Relaxed structures: amorphous SiO2/HfO2 with an oxide layer of 50% Al and 50% Pr

Each slab has the added oxide between SiO2 below and HfO2 above. Learned potentials melted, quenched and relaxed it. DFT then relaxed only its middle, for up to 12 steps.

A slab (Al4Hf24O108Pr4Si24), relaxed in r2SCAN:
164
Lattice="10.5 0 0 0 10.5 0 0 0 29" pbc="T T F"
O 8.869 8.301 5.237
O 10.175 5.834 5.359
O 0.759 0.532 5.495
O 0.396 3.266 5.54
O 6.502 7.397 5.485
O 6.655 10.052 5.487
O 6.299 2.237 5.624
O 8.28 4 5.639
O 0.887 8.255 5.799
Si 10.03 7.358 5.925
Si 7.415 8.677 5.882
Si 9.808 4.388 6.033
O 5.803 4.938 6.037
Si 6.811 3.659 6.231
Si 0.844 1.93 6.345
Si 6.358 0.833 6.469
Si 0.954 9.727 6.481
Si 6.037 6.415 6.68
O 2.39 1.992 6.908
O 2.43 9.941 7.149
O 4.859 0.7 7.185
O 4.779 7.23 7.322
O 7.738 0.859 7.367
O 10.222 1.77 7.545
O 9.678 7.114 7.489
O 7.6 8.695 7.524
O 10.159 9.803 7.503
Si 3.263 0.778 7.619
O 9.866 4.404 7.648
O 6.827 3.411 7.827
O 7.197 6.24 7.838
Si 9.21 0.554 8.014
Si 8.287 7.394 8.257
O 2.878 5.903 8.389
O 4.265 3.652 8.646
Si 3.914 7.117 8.665
O 1.508 3.776 8.895
Si 5.845 3.422 9.114
Si 10.468 4.254 9.127
Si 2.946 4.448 9.14
O 3.291 0.88 9.229
O 3.079 8.329 9.298
O 8.894 0.632 9.604
O 8.639 7.615 9.775
O 6 2.034 9.882
O 4.949 6.752 9.913
O 0.806 0.957 10.01
O 9.742 3.125 10.041
O 10.366 5.62 9.999
O 6.282 4.587 10.181
O 0.666 8.141 10.247
Si 2.305 0.698 10.468
Si 9.888 1.57 10.468
Si 9.981 7.104 10.549
Si 2.219 8.28 10.713
O 3.091 4.401 10.776
Si 5.831 5.932 10.978
O 2.415 9.817 11.278
O 2.544 1.849 11.593
Al 6.044 1.822 11.568
O 7.088 6.68 11.636
O 2.575 7.177 11.783
Si 3.193 3.306 11.957
O 9.712 1.452 12.072
O 9.566 7.18 12.108
O 6.017 0.269 12.223
O 4.74 2.869 12.264
O 5.107 5.437 12.385
O 7.204 2.921 12.514
Si 8.067 7.346 12.764
O 7.589 8.866 12.989
Al 5.89 3.991 13.095
Al 8.543 2.061 13.319
O 2.409 3.737 13.28
Si 6.76 10.155 13.515
Pr 1.149 1.644 13.734
Pr 3.204 6.26 13.764
O 7.821 0.713 14.116
O 8.129 6.661 14.196
O 3.416 8.448 14.344
O 9.733 2.769 14.374
O 5.643 9.805 14.654
O 3.309 0.737 14.761
O 5.688 4.143 14.756
Si 4.054 9.738 14.995
O 0.841 0.892 15.914
O 2.343 5.518 15.922
O 9.879 5.54 16.186
Hf 8.331 6.886 16.196
O 6.405 6.397 16.303
O 0.681 8.105 16.334
Al 0.909 6.367 16.477
Hf 5.812 4.603 16.623
O 3.771 9.736 16.635
Hf 2.886 1.357 16.686
Pr 9.706 3.016 16.672
O 3.786 3.225 16.698
O 8.612 8.747 16.985
Hf 10.435 9.678 17.255
O 7.565 4.038 17.351
O 1.415 2.771 17.837
O 9.044 0.862 17.859
Hf 2.755 4.431 17.964
O 4.548 1.122 18.104
O 4.573 5.387 18.137
O 1.833 0.184 18.196
O 1.258 5.852 18.16
O 8.282 6.465 18.251
Hf 3.908 9.69 18.65
O 5.511 8.494 19.024
O 10.445 8.604 19.055
O 9.427 3.301 19.206
Hf 8.134 4.837 19.344
O 2.927 8.086 19.283
Pr 7.988 8.333 19.423
Hf 1.537 1.644 19.615
Hf 8.399 1.631 19.596
O 3.205 3.078 19.593
O 6.734 3.165 19.663
Hf 4.654 6.748 19.661
Hf 1.1 7.067 19.719
Hf 5.023 2.117 19.77
O 6.61 0.582 20.131
O 3.223 0.514 20.221
O 10.188 0.8 20.219
O 2.937 5.78 20.214
O 9.957 5.883 20.234
O 6.531 5.958 20.185
O 1.311 1.843 21.814
O 4.814 1.838 21.813
O 8.319 1.842 21.817
O 1.315 7.094 21.826
O 4.817 7.089 21.823
O 8.322 7.091 21.822
O 1.318 4.566 22.022
O 4.814 4.562 22.012
O 8.319 4.565 22.017
O 1.319 9.813 22.014
O 4.82 9.811 22.008
O 8.323 9.814 22.011
Hf 3.069 0.428 22.293
Hf 6.571 0.429 22.297
Hf 10.07 0.433 22.3
Hf 3.067 5.68 22.309
Hf 6.567 5.679 22.303
Hf 10.069 5.683 22.31
Hf 1.316 3.091 23.404
Hf 4.815 3.091 23.399
Hf 8.317 3.093 23.404
Hf 1.319 8.347 23.409
Hf 4.82 8.345 23.403
Hf 8.321 8.345 23.404
O 3.065 1.798 23.765
O 6.566 1.798 23.77
O 10.067 1.8 23.774
O 3.068 4.239 23.836
O 6.563 4.24 23.826
O 10.066 4.242 23.836
O 6.572 7.049 23.774
O 3.069 7.052 23.78
O 10.068 7.053 23.784
O 3.072 9.494 23.827
O 6.57 9.492 23.825
O 10.07 9.496 23.831

A slab (Al4Hf24O108Pr4Si24), relaxed in r2SCAN:
164
Lattice="10.5 0 0 0 10.5 0 0 0 29" pbc="T T F"
O 4.819 0.511 5.316
O 2.461 5.691 5.48
O 5.513 8.206 5.468
O 2.208 0.648 5.644
O 7.657 6.452 5.621
O 1.726 8.403 5.583
O 7.354 10.024 5.584
O 10.147 10.12 5.556
O 3.628 3.132 5.67
O 5.112 5.533 5.657
O 10.402 6.494 5.85
Si 5.764 9.775 5.911
Si 3.611 1.467 5.993
Si 3.704 4.766 6.082
Si 6.106 6.777 6.06
Si 1.471 6.856 6.117
Si 1.202 9.896 6.063
Si 8.765 9.824 6.401
Si 8.962 6.721 6.592
O 8.879 8.307 6.997
O 5.441 9.821 7.518
O 8.666 0.412 7.59
O 3.866 1.414 7.593
O 8.414 3.063 7.738
O 3.632 4.993 7.703
O 1.766 6.825 7.726
O 6.324 6.992 7.665
O 1.096 9.805 7.667
O 8.94 5.704 7.871
Si 5.03 0.634 8.41
Si 7.987 1.631 8.387
O 6.371 1.542 8.46
Si 3.048 6.274 8.548
Si 8.961 4.293 8.668
O 4.09 7.516 8.746
O 0.04 3.918 9.029
Si 5.669 7.266 9.069
Si 0.41 9.626 9.208
O 9.348 9.083 9.398
O 6.657 8.392 9.675
O 4.416 0.241 9.815
O 0.337 0.612 9.875
O 8.482 1.563 9.908
O 5.625 5.926 10.004
O 2.955 5.84 10.127
O 8.311 4.447 10.161
Si 8.186 8.358 10.273
O 1.225 8.715 10.272
Si 0.615 3.826 10.559
O 8.63 6.875 10.586
O 2.17 3.401 10.658
Si 9.761 1.325 10.847
Si 4.355 5.707 10.998
Si 4.834 0.53 11.334
Si 8.915 5.481 11.331
O 6.406 0.925 11.402
O 10.39 2.66 11.413
O 0.07 5.15 11.359
O 4.37 4.271 11.715
O 7.921 9.134 11.662
O 3.891 1.689 11.914
Si 3.191 3.158 11.911
Si 1.038 8.666 11.946
O 4.604 6.863 12.122
O 4.763 9.605 12.084
Si 7.51 0.067 12.221
O 8.983 0.825 12.266
O 2.528 8.292 12.453
O 0.747 10.17 12.471
O 0.052 7.594 12.565
Si 4.066 8.282 12.675
O 8.39 5.388 12.843
O 2.419 3.362 13.297
Al 10.27 0.301 13.737
O 6.979 10.477 13.706
Pr 0.392 5.874 14.131
O 4.553 8.378 14.248
O 0.002 1.858 14.42
Al 6.046 9.371 14.72
O 9.385 9.957 14.921
Hf 1.827 2.421 14.972
Pr 7.255 5.655 14.954
O 2.01 6.993 15.008
O 7.14 8.1 15.137
O 2.341 0.434 15.197
O 5.98 3.758 15.184
Pr 7.472 1.951 15.467
Al 3.519 7.477 15.535
O 5.623 0.237 15.695
O 1.006 4.05 15.709
Al 8.722 8.607 15.715
O 8.75 4.085 15.782
O 9.5 7.013 15.886
O 3.663 2.48 16.124
O 4.581 6.159 16.105
Hf 3.82 0.39 16.432
O 3.772 8.696 16.814
Hf 4.953 3.828 16.896
Hf 10.105 3.646 17.157
O 8.853 1.756 17.338
O 8.86 9.131 17.437
O 0.943 1.985 17.489
O 6.217 2.399 17.492
O 6.459 5.472 17.561
O 0.855 9.079 17.611
O 6.242 8.828 17.705
O 0.538 5.48 17.787
Hf 5.243 7.159 17.825
Hf 10.275 7.363 17.855
Hf 10.208 0.27 17.991
O 3.452 0.688 18.381
O 3.348 3.876 18.456
O 8.807 3.904 18.796
O 3.56 6.787 18.834
O 8.715 7.109 19.038
Pr 2.648 9.017 19.044
Hf 7.441 1.992 19.108
Hf 2.24 2.141 19.108
Hf 2.081 5.419 19.166
Hf 7.515 9.086 19.154
Hf 7.56 5.366 19.273
O 8.824 0.262 19.402
O 1.031 0.427 19.602
O 1.014 7.22 19.606
O 6.34 0.305 19.652
O 1.047 3.71 19.703
O 6.373 3.72 19.745
O 6.24 7.19 19.683
O 2.208 2 21.301
O 7.46 2 21.319
O 2.203 5.498 21.3
O 7.456 5.503 21.318
O 2.209 9.013 21.302
O 7.464 9.01 21.319
O 4.934 2.002 21.511
O 10.178 2 21.505
O 4.93 5.504 21.505
O 10.175 5.499 21.502
O 4.936 9.005 21.51
O 10.181 9.002 21.507
Hf 0.795 0.252 21.787
Hf 6.05 0.253 21.804
Hf 0.792 3.75 21.785
Hf 6.046 3.752 21.801
Hf 0.79 7.251 21.783
Hf 6.045 7.253 21.802
Hf 3.455 2.001 22.892
Hf 8.712 1.998 22.901
Hf 3.454 5.501 22.889
Hf 8.71 5.498 22.901
Hf 3.458 9.005 22.89
Hf 8.714 9 22.902
O 9.862 0.249 23.322
O 2.164 0.257 23.262
O 4.604 0.252 23.324
O 7.418 0.252 23.28
O 9.857 3.749 23.319
O 2.161 3.753 23.258
O 4.601 3.755 23.319
O 7.414 3.751 23.275
O 9.857 7.246 23.317
O 2.161 7.254 23.252
O 4.6 7.252 23.32
O 7.415 7.253 23.275

A slab (Al4Hf24O108Pr4Si24), relaxed in r2SCAN:
164
Lattice="10.5 0 0 0 10.5 0 0 0 29" pbc="T T F"
O 3.666 2.724 5.342
O 3.032 5.545 5.265
O 1.016 7.548 5.299
O 10.329 9.98 5.49
O 8.821 7.913 5.566
O 4.324 0.111 5.726
O 6.169 8.656 5.69
O 1.853 0.997 5.873
O 6.963 6.157 5.93
Si 2.386 6.914 5.947
O 3.54 8.05 5.927
O 9.912 2.078 5.986
Si 3.625 4.202 6.031
Si 10.304 8.427 5.968
Si 3.38 1.358 6.193
Si 7.364 7.682 6.233
Si 0.332 0.782 6.309
Si 4.714 9.126 6.271
O 7.902 3.769 6.418
O 5.187 4.408 6.399
O 10.488 4.592 6.71
Si 6.7 4.818 6.776
Si 9.413 3.357 6.854
O 2.556 3.998 7.255
O 1.871 6.428 7.43
O 10.494 8.426 7.598
Si 1.29 4.928 7.666
O 3.558 1.579 7.8
O 7.48 7.823 7.833
O 0.295 0.471 7.912
O 4.841 9.188 7.872
O 9.469 2.91 8.414
O 6.757 5.049 8.387
Si 10.331 9.633 8.688
O 4.723 3.605 9.014
Si 4.258 2.072 9.212
O 0.771 4.602 9.183
O 8.797 9.732 9.158
Si 7.786 8.463 9.256
Si 5.166 9.799 9.339
O 5.396 0.908 9.353
Si 5.675 4.8 9.53
Si 10.196 3.48 9.747
O 4.704 6.095 9.708
O 6.452 9.044 9.923
O 0.745 9.104 9.891
O 8.403 7.236 10.087
O 2.209 6.817 10.377
O 3.999 9.48 10.418
O 0.511 2.349 10.558
O 3.576 2.214 10.707
O 9.038 4.058 10.725
O 6.444 4.479 10.908
Si 3.631 6.236 10.912
Si 1.161 7.948 10.923
O 3.494 4.805 11.624
Si 7.848 4.441 11.744
Si 8.801 7.256 11.659
O 10.428 7.261 11.689
Si 3.675 8.875 11.871
Si 3.495 3.211 12.026
O 4.226 7.336 11.998
O 2.065 8.753 11.982
Si 0.745 2.08 12.17
O 8.217 5.909 12.336
O 8.124 8.563 12.285
O 1.059 0.558 12.517
O 2.038 2.972 12.675
O 9.962 2.592 12.954
O 7.454 3.591 13.082
O 4.642 3.041 13.157
O 3.856 9.803 13.171
Al 1.993 10.128 13.642
O 6.787 0.294 13.967
Al 5.959 3.785 14.027
Hf 7.787 9.134 14.139
O 1.411 8.709 14.419
Pr 8.703 1.813 14.543
O 8.997 7.413 14.627
O 5.691 5.416 14.675
O 9.406 9.994 14.845
O 2.494 0.833 14.949
Al 10.4 8.444 15.103
Pr 4.781 10.453 15.242
Pr 3.631 5.98 15.446
O 6.675 3.037 15.528
Al 1.823 2.239 15.757
O 6.628 8.501 15.773
O 0.074 2.735 15.873
O 2.973 3.615 15.894
Pr 7.638 6.244 15.918
O 3.696 8.209 16.191
O 6.692 0.674 16.655
O 0.108 7.798 16.698
Si 6.672 2.26 16.977
O 8.921 5.039 17.52
O 4.438 5.275 17.531
O 1.859 1.983 17.557
O 8.183 2.475 17.621
O 5.224 2.547 17.724
Hf 10.195 3.436 17.726
Hf 6.727 9.224 17.78
O 4.756 10.266 17.753
O 1.419 4.636 17.861
O 8.623 10.112 17.909
Hf 3.308 3.513 17.958
Hf 3.344 8.817 18.036
O 1.474 9.748 18.012
O 8.021 7.56 18.114
Hf 10.105 8.787 18.266
O 5.313 7.869 18.552
O 2.86 7.188 19.089
O 10.268 2.029 19.177
Hf 1.566 0.83 19.31
Hf 8.569 5.973 19.293
Hf 4.843 6.115 19.306
Hf 8.442 1.038 19.393
Hf 5.043 1.051 19.427
Hf 1.39 5.884 19.427
O 3.308 2.107 19.524
O 10.318 7.203 19.477
O 6.685 5.294 19.674
O 6.722 10.009 19.727
O 6.754 2.017 19.757
O 10.145 4.671 19.825
O 3.228 4.752 19.813
O 3.264 10.057 19.856
O 10.26 10.115 19.913
O 1.469 0.707 21.486
O 4.976 0.709 21.481
O 8.479 0.703 21.49
O 1.465 5.954 21.486
O 4.974 5.954 21.482
O 8.47 5.953 21.486
O 1.469 3.43 21.674
O 4.972 3.433 21.675
O 8.47 3.426 21.675
O 1.473 8.682 21.677
O 4.977 8.684 21.666
O 8.479 8.679 21.677
Hf 10.218 4.549 21.968
Hf 3.22 4.55 21.968
Hf 6.723 4.55 21.969
Hf 3.226 9.801 21.964
Hf 6.73 9.802 21.964
Hf 10.226 9.802 21.975
Hf 1.471 1.965 23.067
Hf 4.973 1.967 23.064
Hf 8.472 1.965 23.07
Hf 1.47 7.216 23.066
Hf 4.973 7.219 23.059
Hf 8.472 7.214 23.068
O 3.228 0.677 23.431
O 6.724 0.678 23.433
O 10.226 0.676 23.447
O 3.221 5.929 23.432
O 6.723 5.928 23.438
O 10.22 5.925 23.438
O 3.221 3.118 23.495
O 6.721 3.119 23.499
O 10.22 3.117 23.495
O 3.226 8.368 23.489
O 6.721 8.369 23.489
O 10.223 8.367 23.502

A slab (Al4Hf24O108Pr4Si24), relaxed in r2SCAN:
164
Lattice="10.5 0 0 0 10.5 0 0 0 29" pbc="T T F"
O 9.397 2.346 5.196
O 0.727 4.237 5.229
O 8.346 4.826 5.203
Si 9.644 3.925 5.597
O 1.41 1.772 5.665
O 10.32 10.194 5.686
O 6.551 6.678 5.809
O 3.377 3.662 5.873
Si 10.37 1.303 5.982
Si 1.814 3.294 6.076
O 2.364 9.515 6.19
Si 7.235 5.285 6.319
O 4.699 8.564 6.415
O 6.019 4.172 6.464
Si 0.819 9.331 6.641
O 4.219 6.012 6.734
Si 5.361 7.169 6.801
Si 4.443 4.417 6.857
O 0.429 7.787 6.97
O 9.6 4.135 7.184
Si 3.451 9.07 7.319
O 9.992 1.498 7.563
O 1.483 3.366 7.674
O 7.773 5.666 7.829
O 0.869 9.965 8.141
O 2.749 7.837 8.156
Si 0.24 4.218 8.303
Si 1.226 7.245 8.318
O 5.928 7.349 8.329
O 4.053 10.207 8.322
O 4.112 3.984 8.381
O 0.948 5.666 8.414
Si 10.428 0.563 8.816
Si 7.23 6.627 9.018
O 9.025 0.036 9.453
O 6.335 0.445 9.482
Si 4.711 0.322 9.68
O 4.047 1.764 9.729
O 10.279 3.65 9.706
O 8.427 7.489 9.679
O 0.556 7.74 9.713
Si 3.804 3.319 9.814
O 0.89 1.263 9.892
Si 7.727 0.523 10.324
O 6.545 5.904 10.312
O 2.292 3.455 10.389
Si 0.858 2.744 10.528
O 3.687 6.118 10.608
Si 9.774 7.494 10.675
O 4.942 3.875 10.845
O 8.145 2.015 10.858
Si 5.17 5.462 10.987
O 4.342 10.227 11.171
O 9.799 6.078 11.481
O 7.516 10.057 11.603
O 9.803 8.679 11.753
O 0.118 2.569 11.944
Si 8.974 2.51 12.18
Si 3.303 6.102 12.247
O 5.034 6.099 12.52
Al 3.713 0.721 12.642
O 8.6 3.995 12.642
O 2.622 4.779 12.704
Pr 5.832 8.645 12.7
O 2.737 7.504 12.779
Si 9.423 5.396 12.934
Hf 8.992 9.849 13.101
O 2.54 1.97 13.155
O 8.71 1.427 13.34
O 5.317 0.878 13.352
O 2.767 9.991 13.496
O 8.37 6.277 13.746
O 0.264 5.066 13.798
Al 1.742 3.767 13.893
O 7.681 8.733 13.952
Si 2.946 8.49 14.083
O 0.179 10.244 14.169
Al 1.403 1.075 14.266
O 4.484 8.296 14.538
Si 5.736 1.7 14.705
O 0.553 2.586 14.678
O 6.273 3.213 14.744
O 1.911 8.08 15.258
O 6.933 0.901 15.449
O 2.591 4.438 15.354
O 4.348 1.742 15.603
Hf 7.88 6.955 15.579
Pr 8.816 2.683 15.691
O 5.941 6.372 15.724
O 9.796 7.783 15.827
O 1.95 0.485 15.887
Pr 0.888 5.908 15.985
Hf 0.441 9.352 16.07
O 9.007 5.073 16.221
Pr 4.775 4.408 16.267
O 6.972 8.71 16.341
Si 3.439 0.728 16.548
O 9.252 10.48 16.503
O 4.123 9.802 16.653
Al 7.452 10.317 16.667
Hf 5.056 8.054 16.806
O 3.742 6.582 17.531
O 7.317 3.581 17.802
O 3.316 1.555 17.886
O 10.262 2.149 17.931
O 7.444 6.685 17.877
O 0.571 9.222 18.135
O 7.565 0.758 18.162
O 0.028 6.1 18.167
Hf 8.646 5.189 18.281
Hf 9.583 0.232 18.57
O 4.449 4.138 18.645
O 5.672 8.711 18.582
Hf 7.322 2.394 19.436
Hf 3.603 5.844 19.372
O 8.804 8.999 19.357
Hf 3.567 2.528 19.542
O 2.074 4.114 19.515
Hf 0.067 7.621 19.505
Hf 7.057 7.808 19.558
Hf 0.384 3.021 19.671
O 8.981 3.86 19.755
O 5.451 1.782 19.987
O 1.875 6.811 20.032
O 9.016 1.352 20.124
O 1.752 1.54 20.076
O 5.411 6.467 20.076
O 8.861 6.554 20.06
O 0.134 2.654 21.698
O 3.64 2.65 21.696
O 7.14 2.652 21.697
O 0.132 7.906 21.71
O 3.639 7.902 21.708
O 7.14 7.904 21.709
O 0.141 0.126 21.896
O 3.641 0.123 21.893
O 7.142 0.124 21.896
O 0.142 5.379 21.904
O 3.642 5.377 21.9
O 7.143 5.377 21.901
Hf 1.891 1.239 22.179
Hf 5.393 1.238 22.179
Hf 8.891 1.242 22.182
Hf 1.891 6.492 22.193
Hf 5.393 6.49 22.193
Hf 8.891 6.495 22.196
Hf 0.142 3.903 23.285
Hf 3.642 3.901 23.282
Hf 7.143 3.901 23.284
Hf 0.14 9.158 23.292
Hf 3.641 9.157 23.288
Hf 7.141 9.156 23.291
O 1.89 2.609 23.65
O 5.391 2.608 23.651
O 8.89 2.609 23.657
O 1.895 5.049 23.716
O 5.392 5.048 23.715
O 8.893 5.05 23.717
O 1.889 7.862 23.663
O 5.39 7.861 23.665
O 8.889 7.863 23.671
O 1.892 10.304 23.71
O 5.39 10.304 23.711
O 8.892 10.306 23.713

A slab (Al4Hf24O108Pr4Si24), relaxed in r2SCAN:
164
Lattice="10.5 0 0 0 10.5 0 0 0 29" pbc="T T F"
O 9.19 0.723 5.245
O 6.332 1.3 5.224
O 3.861 0.31 5.388
O 1.359 10.039 5.471
O 3.289 8.157 5.651
O 3.444 5.372 5.804
Si 7.74 1.018 5.998
Si 2.856 9.693 6.033
Si 10.483 0.13 6.116
Si 4.929 1.329 6.078
O 4.402 2.863 6.158
Si 3.821 6.833 6.43
O 5.456 6.79 6.447
O 7.414 4.981 6.717
O 1.947 3.514 6.803
Si 3.469 4.04 6.753
O 8.003 7.577 6.813
O 7.447 10.14 6.78
O 0.426 1.409 6.986
O 7.867 2.301 6.985
O 9.841 3.925 6.951
O 9.927 9.384 6.989
Si 6.879 6.454 7.142
Si 0.567 2.962 7.377
Si 8.284 3.799 7.413
Si 8.409 9.022 7.418
O 5.157 0.792 7.612
O 3.045 9.826 7.664
O 3.082 6.84 7.908
O 3.98 4.497 8.258
O 5.314 8.679 8.432
Si 4.472 10.071 8.437
O 6.716 6.516 8.761
O 0.556 2.949 8.995
O 8.104 3.951 9.005
O 8.279 9.181 9.01
Si 3.366 5.767 9.108
Si 5.672 7.497 9.505
O 0.078 0.401 9.848
O 4.262 0.305 9.874
O 10.026 5.405 10.049
O 0.319 8.14 9.996
O 4.471 6.566 10.069
Si 0.5 1.935 10.222
O 2.291 5.401 10.216
Si 8.982 4.16 10.391
Si 7.874 8.752 10.552
Si 10.113 6.862 10.719
O 6.328 8.294 10.71
Si 0.656 9.598 10.682
O 2.271 9.591 10.699
O 2.004 1.736 10.869
Si 3.082 0.469 10.97
O 8.631 7.382 11.03
O 9.86 2.82 11.063
O 7.993 4.622 11.533
O 8.152 9.841 11.655
O 0.405 6.746 12.174
O 0.251 9.85 12.212
O 3.679 0.584 12.439
Pr 2.708 5.921 12.351
Al 9.221 9.731 13.015
O 5.045 8.902 13.095
Al 7.841 4.867 13.232
O 6.09 0.95 13.268
O 1.558 4.208 13.448
Si 4.783 10.46 13.457
O 4.085 4.242 13.744
O 6.438 5.926 13.655
Si 10.285 6.828 13.737
O 7.783 3.142 13.75
O 8.678 0.706 13.86
O 9.302 5.578 13.912
Si 7.316 1.621 14.035
O 9.552 8.268 14.031
Pr 10.484 2.324 14.144
Al 5.821 7.664 14.069
Si 2.715 3.79 14.52
O 1.199 6.772 14.553
Al 5.213 5.179 14.747
O 4.301 6.765 14.721
O 2.396 2.249 14.809
O 4.263 0.146 14.977
O 0.533 0.309 15.128
O 6.824 8.467 15.186
O 7.002 1.547 15.661
O 2.679 4.665 15.92
O 2.413 8.912 15.924
Hf 2.341 0.524 15.98
Hf 2.628 7.001 16.014
O 9.499 2.684 16.235
O 5.78 4.538 16.191
Pr 9.848 9.041 16.482
Pr 5.883 9.78 16.717
Si 8.188 1.875 16.773
O 8.421 0.396 17.373
O 1.584 1.942 17.38
O 8.678 5.766 17.484
O 3.771 10.492 17.55
O 4.348 2.507 17.598
O 1.224 7.365 17.57
O 4.119 7.685 17.57
O 0.97 10.091 17.736
O 7.674 2.962 17.862
Hf 2.613 3.584 17.882
O 8.002 8.532 18.027
Hf 5.814 3.874 18.064
Hf 9.556 4.05 18.166
O 0.978 4.764 18.166
Hf 2.562 9.027 18.299
O 3.929 4.993 18.558
O 6.105 0.183 18.97
O 6.343 5.532 19.087
Hf 8.023 6.702 19.11
Hf 0.862 1.085 19.294
Hf 4.376 1.225 19.282
Hf 4.647 6.694 19.299
Hf 0.691 6.448 19.363
Hf 7.94 9.987 19.449
O 10.033 2.655 19.533
O 9.752 0.008 19.728
O 2.623 2.607 19.705
O 9.765 7.809 19.743
O 5.756 2.717 19.765
O 9.514 5.289 19.758
O 2.644 7.521 19.767
O 6.241 7.958 19.79
O 2.639 10.429 19.754
O 0.923 1.358 21.396
O 4.419 1.359 21.398
O 7.922 1.358 21.397
O 0.923 6.609 21.4
O 4.42 6.608 21.401
O 7.919 6.61 21.401
O 0.92 3.88 21.589
O 4.421 3.88 21.593
O 7.921 3.88 21.591
O 0.92 9.13 21.591
O 4.424 9.133 21.59
O 7.92 9.13 21.594
Hf 2.67 2.762 21.881
Hf 6.17 2.763 21.882
Hf 9.671 2.762 21.881
Hf 2.672 8.013 21.884
Hf 6.169 8.011 21.887
Hf 9.671 8.012 21.886
Hf 0.921 0.097 22.977
Hf 4.422 0.097 22.979
Hf 7.921 0.096 22.98
Hf 0.921 5.346 22.979
Hf 4.42 5.346 22.982
Hf 7.921 5.346 22.98
O 6.172 1.38 23.349
O 2.669 1.386 23.354
O 9.671 1.382 23.35
O 2.668 4.195 23.408
O 6.172 4.191 23.411
O 9.671 4.193 23.409
O 2.671 6.637 23.357
O 6.168 6.632 23.357
O 9.671 6.633 23.354
O 2.672 9.447 23.407
O 6.17 9.44 23.416
O 9.671 9.443 23.412

A slab (Al4Hf24O108Pr4Si24), relaxed in r2SCAN:
164
Lattice="10.5 0 0 0 10.5 0 0 0 29" pbc="T T F"
O 3.067 4.83 5.356
O 4.667 7.1 5.425
O 5.625 4.54 5.476
O 2.52 8.545 5.551
O 5.421 1.825 5.737
O 1.335 2.779 5.766
O 0.708 10.421 5.809
Si 4.436 5.567 5.87
O 0.04 7.7 5.886
O 4.965 9.688 5.869
O 9.241 5.176 5.997
O 7.597 3.036 6.235
Si 4.02 8.399 6.161
O 3.071 0.876 6.258
Si 5.995 3.208 6.341
Si 1.106 8.886 6.269
Si 1.522 1.25 6.372
Si 2.011 4.146 6.398
Si 4.64 0.647 6.503
Si 10.241 6.297 6.664
O 1.077 5.396 6.852
Si 8.636 4.002 6.966
O 4.352 5.691 7.491
O 9.753 3.099 7.707
O 2.792 3.655 7.751
O 3.855 8.33 7.79
O 1.115 1.322 7.917
O 5.402 3.393 7.865
O 1.316 8.785 7.896
O 5.012 0.699 8.087
O 7.817 4.798 8.122
O 9.558 6.74 8.084
Si 4.153 4.334 8.35
Si 10.461 2.067 8.725
Si 2.661 8.774 8.813
Si 8.626 5.834 9.052
Si 4.5 0.198 9.549
O 9.416 1.105 9.475
O 2.961 10.183 9.486
O 3.976 4.928 9.835
O 2.572 7.466 9.767
O 0.73 2.957 9.857
O 9.672 5.028 9.986
O 7.724 6.64 10.11
O 5.389 9.423 10.055
Si 3.041 6.112 10.529
Si 0.425 4.319 10.685
O 4.473 1.276 10.769
O 7.691 10.239 10.801
O 1.681 5.3 10.869
Si 9.047 0.58 10.953
Si 6.396 9.441 11.313
O 10.191 10.142 11.578
Si 7.987 6.957 11.695
O 3.89 6.691 11.769
O 9.402 7.731 11.916
O 8.749 1.779 12.038
O 6.778 8.037 11.997
O 10.467 3.885 12.16
Si 4.529 0.955 12.386
O 5.701 10.293 12.517
Si 9.857 9.048 12.749
O 7.887 5.804 12.778
Si 9.786 2.699 12.988
O 3.167 0.541 13.145
O 5.282 2.195 13.11
Si 3.951 6.421 13.368
O 0.355 1.688 13.571
O 4.443 4.936 13.566
O 0.547 8.931 13.812
O 8.604 9.537 13.753
O 2.415 6.716 13.873
O 8.746 3.366 14.048
Al 4.462 3.34 14.119
Al 1.929 1.359 14.2
Al 8.767 5.173 14.185
O 4.796 7.5 14.235
Pr 7.288 1.132 14.326
O 10.407 5.768 14.282
O 2.787 2.846 14.571
Si 1.274 6.21 14.923
Pr 6.969 8.082 15.062
O 5.658 10.224 15.323
Pr 3.235 8.945 15.427
O 7.947 5.881 15.541
O 1.589 0.279 15.586
Hf 10.158 9.573 15.601
O 8.916 0.623 15.849
O 4.929 3.265 15.787
O 1.985 5.045 15.86
O 1.258 7.446 16.048
Al 3.2 3.695 16.196
O 9.084 8.094 16.3
Pr 5.218 1.119 17.336
O 2.99 2.393 17.387
O 7.24 2.364 17.439
O 6.625 7.575 17.395
Hf 8.52 6.284 17.481
O 3.599 7.461 17.453
O 3.255 10.128 17.541
O 10.469 2.252 17.641
O 0.021 10.067 17.639
O 3.583 4.865 17.658
O 10.385 5.366 17.67
O 7.12 10.229 17.722
O 6.863 5.085 17.806
Hf 1.828 6.155 17.762
Hf 8.695 1.075 17.924
Hf 1.588 1.02 17.971
Hf 5.194 6.242 18.122
O 1.531 7.741 18.995
O 8.735 7.726 19.002
Hf 6.993 3.583 19.15
Hf 3.473 8.907 19.146
Hf 6.902 8.904 19.124
O 5.165 2.55 19.207
Hf 10.381 3.712 19.152
Hf 3.417 3.518 19.265
Hf 10.365 8.87 19.27
O 1.668 2.43 19.51
O 8.726 2.474 19.479
O 1.732 5.011 19.532
O 5.171 7.684 19.5
O 5.123 10.179 19.546
O 8.695 4.985 19.583
O 1.695 10.236 19.638
O 5.111 5.009 19.71
O 8.756 10.25 19.653
O 3.43 3.852 21.291
O 6.93 3.853 21.289
O 10.433 3.853 21.29
O 3.43 9.102 21.289
O 6.932 9.103 21.287
O 10.432 9.104 21.288
O 3.432 1.13 21.483
O 6.931 1.129 21.482
O 10.433 1.13 21.483
O 3.432 6.378 21.486
O 6.933 6.379 21.482
O 10.432 6.38 21.483
Hf 1.681 0.017 21.773
Hf 5.181 0.016 21.772
Hf 8.682 0.017 21.771
Hf 1.681 5.266 21.775
Hf 5.182 5.266 21.774
Hf 8.682 5.266 21.774
Hf 3.432 2.601 22.874
Hf 6.932 2.601 22.873
Hf 10.433 2.602 22.872
Hf 3.433 7.852 22.873
Hf 6.933 7.852 22.87
Hf 10.432 7.853 22.873
O 1.679 3.897 23.249
O 5.181 3.897 23.249
O 8.682 3.895 23.246
O 1.68 9.147 23.247
O 5.183 9.147 23.246
O 8.68 9.146 23.244
O 1.683 1.454 23.297
O 5.182 1.456 23.297
O 8.681 1.454 23.296
O 1.682 6.705 23.299
O 5.183 6.707 23.296
O 8.682 6.705 23.298
